Computed properties of FePd6Cu2 (Fmmm)

The starting structure is a guess, made by putting other elements into another crystal's structure, and relaxing or resizing it with learned potentials.

PBEsol: plane-wave DFT (VASP), gave the structure
MACE-MPA-0: machine-learned potential, relaxed for itself
r2SCAN: meta-GGA DFT (VASP), at the PBEsol geometry

Computing times, on virtual CPUs of a shared AMD EPYC server
Method | k-points | One run
PBEsol (VASP) | 9×9×9 | not given
r2SCAN (VASP) | 9×9×9 | not given
OFR2 (VASP) | 9×9×9 | not given
MACE-MPA-0 | n/a | under 1 s on 1 CPU
PBEsol+DMFT (w2dynamics) | 10×10×10 | 21 min on 16 CPUs
One run is the wall time to compute the 9-atom cell from scratch, at fixed geometry with those k-points, plus any analysis of its bands, orbitals and charges, which differs between methods. DMFT's k-points and times are for primitive cells, which can have fewer atoms, and one run covers its bands and all the iterations of its loop.

The density of states is a broadened average over interpolated bands, and can be 20% or more from the value at the Fermi level itself. The spins were started parallel, and another order may lie lower.

The crystal is orthorhombic (Fmmm). Its primitive cell in POSCAR format:
FePd6Cu2
1.0
3.88 0 0
-1.94 -5.4374 0
-1.94 0 -5.7981
Fe Cu Pd
1 2 6
Direct
0 0 0
0.6679 0 0.3358
0.3321 0 0.6642
0.6572 0.3145 0
0.3428 0.6855 0
0.6754 0.6824 0.6684
0.3246 0.3176 0.3316
0.993 0.3176 0.6684
0.007 0.6824 0.3316

Formation energy (eV/atom): PBEsol gives −0.098, MACE-MPA-0 gives −0.113
Spin moment per atom (μB): PBEsol gives 0.51, r2SCAN gives 0.53
Volume per atom (Å³): PBEsol gives 13.59, MACE-MPA-0 gives 14.39
Bulk modulus (GPa): MACE-MPA-0 gives 155
Density of states within 0.4 eV of E_F (states/eV per atom): PBEsol gives 0.82, r2SCAN gives 0.62

It has no band gap in PBEsol, and the states at the Fermi level are mainly Pd d. Dynamical mean-field theory (PBEsol+DMFT in w2dynamics; U = 6.6 eV and J = 0.82 eV on Fe d; U = 5.1 eV and J = 0.7 eV on Pd d) describes the paramagnet at 600 K. Such results depend on U and J. The paramagnet is a bad metal, in which d electrons of Fe scatter too strongly to form quasiparticles, so it has no mass enhancement. It has unscreened d moments of up to 3.0 μB.

At 0 K, MACE-MPA-0 finds no imaginary vibration in a supercell of 72 atoms.